Relaxed structures: Im-3m K(110) on Im-3m Ta(110)

3 cells of K(110) on 8 of Ta(110), with [1-1-1] along [1-10]; the film is strained by +1.4% and +1.4% in the plane and −1.1% along its normal. The learned potential PET-MAD placed the film on the substrate, for up to three pairs of terminations. DFT then relaxed up to 6 Å on each side of the interface, with the rest of the substrate held and the rest of the film rigid, and the same atoms of each slab alone.

The interface (K12Ta40), relaxed in r2SCAN+rVV10:
52
Lattice="-3.8036 2.6896 0 -7.6072 -10.7582 0 0 0 38.4" pbc="T T F"
Ta -8.558 -8.071 7.461
Ta -9.508 -5.382 7.461
Ta -6.656 -5.382 7.461
Ta -7.607 -2.692 7.461
Ta -4.754 -2.692 7.461
Ta -5.705 -0.003 7.461
Ta -2.852 -0.003 7.461
Ta -3.803 2.687 7.461
Ta -10.46 -6.725 9.666
Ta -7.607 -6.725 9.666
Ta -8.558 -4.035 9.666
Ta -5.705 -4.035 9.666
Ta -6.656 -1.346 9.666
Ta -3.803 -1.346 9.666
Ta -4.754 1.344 9.666
Ta -1.902 1.344 9.666
Ta -8.558 -8.069 12.03
Ta -5.705 -8.069 12.03
Ta -6.656 -5.379 12.03
Ta -3.804 -5.379 12.03
Ta -4.755 -2.69 12.03
Ta -1.902 -2.69 12.03
Ta -2.853 0 12.03
Ta 0 0 12.03
Ta -6.656 -9.414 14.339
Ta -7.604 -6.719 14.324
Ta -4.757 -6.727 14.331
Ta -5.706 -4.033 14.34
Ta -2.853 -4.033 14.317
Ta -3.804 -1.345 14.339
Ta -0.948 -1.34 14.329
Ta -1.904 1.342 14.325
Ta -8.557 -8.065 16.534
Ta -7.599 -2.68 16.547
Ta -1.911 -2.689 16.544
Ta -5.706 -8.065 16.605
Ta -6.662 -5.384 16.6
Ta -4.758 -2.688 16.614
Ta -2.845 0.007 16.598
Ta -3.803 2.683 16.608
K -8.574 -8.333 19.866
K -4.419 -6 19.863
K -4.922 -0.1 19.863
K -4.747 -3.04 23.656
K -1.021 -0.261 23.726
K -8.581 -5.711 23.75
K -8.608 -8.382 27.355
K -4.805 -5.692 27.355
K -4.805 -0.313 27.355
K -8.607 -5.693 31.059
K -4.804 -3.004 31.059
K -1 -0.314 31.059

The strained slab of Im-3m K(110) alone (K12), relaxed in r2SCAN+rVV10:
12
Lattice="-3.8036 2.6896 0 -7.6072 -10.7582 0 0 0 25.6" pbc="T T F"
K -8.313 -8.445 7.287
K -4.504 -5.74 7.264
K -4.56 -0.296 7.264
K -8.644 -5.702 10.978
K -4.86 -3.018 10.952
K -1.021 -0.292 10.973
K -8.612 -8.379 14.632
K -4.808 -5.689 14.632
K -4.808 -0.31 14.632
K -8.611 -5.691 18.336
K -4.807 -3.001 18.336
K -1.003 -0.311 18.336
